Relaxed structures: Pnma GeSe(001) on Pm-3m SrTiO3(110)

1 cell of GeSe(001) on 2 of SrTiO3(110), with [010] along [001]; the film is strained by +3.1% and +1.2% in the plane and −3.0% along its normal. The learned potential PET-MAD placed the film on the substrate, for up to three pairs of terminations. DFT then relaxed up to 6 Å on each side of the interface, with the rest of the substrate held and the rest of the film rigid, and the same atoms of each slab alone.

The interface (20 Ge, 42 O, 20 Se, 14 Sr and 14 Ti atoms), relaxed in r2SCAN+rVV10:
110
Lattice="3.902 0 0 0 11.0365 0 0 0 56" pbc="T T F"
O 1.954 4.438 6.955
O 1.954 9.956 6.955
O 0.002 2.602 7.861
O 0.002 8.12 7.861
Sr 0.001 0.075 8.037
Ti 1.952 3.034 7.984
Sr 0.001 5.593 8.037
Ti 1.952 8.552 7.984
O 1.952 1.203 9.274
O 1.952 6.721 9.274
O 1.95 3.964 9.534
O 1.95 9.482 9.534
Ti 1.953 0.065 10.761
Sr 0.001 2.793 10.807
O 0 5.502 10.769
Ti 1.953 5.583 10.761
Sr 0.001 8.312 10.807
O 0 11.02 10.769
O 1.951 1.38 12.154
O 1.951 4.139 12.154
O 1.951 6.898 12.154
O 1.951 9.657 12.154
Sr 0 0 13.534
O 0 2.759 13.534
Ti 1.951 2.759 13.534
Sr 0 5.518 13.534
O 0 8.277 13.534
Ti 1.951 8.277 13.534
O 1.951 1.38 14.913
O 1.951 4.139 14.913
O 1.951 6.898 14.913
O 1.951 9.657 14.913
O 0 0 16.293
Ti 1.951 0 16.293
Sr 0 2.759 16.293
O 0 5.518 16.293
Ti 1.951 5.518 16.293
Sr 0 8.277 16.293
O 1.951 1.38 17.672
O 1.951 4.139 17.672
O 1.951 6.898 17.672
O 1.951 9.657 17.672
Sr 0 0 19.052
O 0 2.759 19.052
Ti 1.951 2.759 19.052
Sr 0 5.518 19.052
O 0 8.277 19.052
Ti 1.951 8.277 19.052
O 1.951 9.668 20.346
O 1.952 1.391 20.431
O 1.953 4.173 20.416
O 1.952 6.927 20.537
Ti 1.946 0.023 21.736
O 0 10.971 21.722
Sr 3.901 2.782 21.828
Sr 3.894 8.245 21.776
O 0.004 5.521 21.89
Ti 1.948 5.524 21.895
O 1.959 9.466 23.019
O 1.951 3.961 23.081
O 1.947 1.185 23.192
O 1.963 6.733 23.467
Sr 3.893 11.029 24.256
O 3.899 2.539 24.571
Ti 1.948 2.889 24.62
O 0.026 8.27 24.59
Ti 1.889 8.426 24.555
Sr 3.897 5.535 24.808
O 1.952 10.103 25.555
O 1.947 4.221 25.717
Ge 1.948 0.438 26.77
Se 1.97 7.21 27.088
Se 3.901 10.624 28.111
Ge 0.017 7.908 28.587
Ge 0.002 2.982 28.709
Se 0.002 5.278 29.946
Se 1.953 2.139 30.173
Ge 1.952 10.609 30.538
Ge 1.952 5.07 31.678
Se 1.951 7.572 32.222
Se 0.001 10.802 32.226
Ge 0.004 2.271 32.694
Ge 0 7.789 33.917
Se 1.952 2.053 34.386
Se 3.897 5.295 34.448
Ge 1.945 10.6 34.905
Ge 1.946 5.078 36.136
Se 3.899 10.817 36.596
Se 1.951 7.572 36.654
Ge 0.004 2.271 37.126
Ge 0 7.789 38.349
Se 1.952 2.053 38.818
Se 3.897 5.295 38.88
Ge 1.945 10.6 39.337
Ge 1.946 5.078 40.569
Se 3.899 10.817 41.028
Se 1.951 7.572 41.087
Ge 0.004 2.271 41.558
Ge 0 7.789 42.781
Se 1.952 2.053 43.25
Se 3.897 5.295 43.313
Ge 1.945 10.615 43.88
Ge 1.946 4.99 44.969
Se 1.95 7.517 45.577
Se 3.898 10.852 45.559
Ge 3.898 2.302 46.105
Ge 3.9 7.75 47.23
Se 3.901 5.206 47.657
Se 1.945 2.001 47.777
Ge 1.949 4.212 49.013

The strained slab of Pnma GeSe(001) alone (20 Ge and 20 Se atoms), relaxed in r2SCAN+rVV10:
40
Lattice="3.902 0 0 0 11.0365 0 0 0 35.84" pbc="T T F"
Ge 1.946 9.732 6.681
Se 1.944 7.508 7.889
Se 3.897 10.691 8.067
Ge 3.897 2.219 8.425
Ge 3.895 7.809 9.585
Se 1.946 2.001 10.097
Se 3.895 5.313 10.073
Ge 1.946 10.489 10.683
Ge 1.944 5.072 11.769
Se 1.944 7.551 12.395
Se 3.897 10.792 12.351
Ge 3.899 2.25 12.867
Ge 3.895 7.768 14.09
Se 1.946 2.032 14.559
Se 3.89 5.274 14.621
Ge 1.938 10.579 15.078
Ge 1.939 5.057 16.309
Se 1.944 7.551 16.828
Se 3.892 10.796 16.769
Ge 3.899 2.25 17.299
Ge 3.895 7.768 18.522
Se 1.946 2.032 18.991
Se 3.89 5.274 19.054
Ge 1.938 10.579 19.51
Ge 1.939 5.057 20.742
Se 3.892 10.796 21.201
Se 1.944 7.551 21.26
Ge 3.899 2.25 21.731
Ge 3.895 7.768 22.954
Se 1.946 2.032 23.423
Se 3.89 5.274 23.486
Ge 1.938 10.594 24.053
Ge 1.939 4.969 25.142
Se 3.891 10.831 25.732
Se 1.944 7.497 25.75
Ge 3.891 2.281 26.278
Ge 3.893 7.729 27.403
Se 3.894 5.185 27.831
Se 1.938 1.98 27.95
Ge 1.942 4.191 29.186
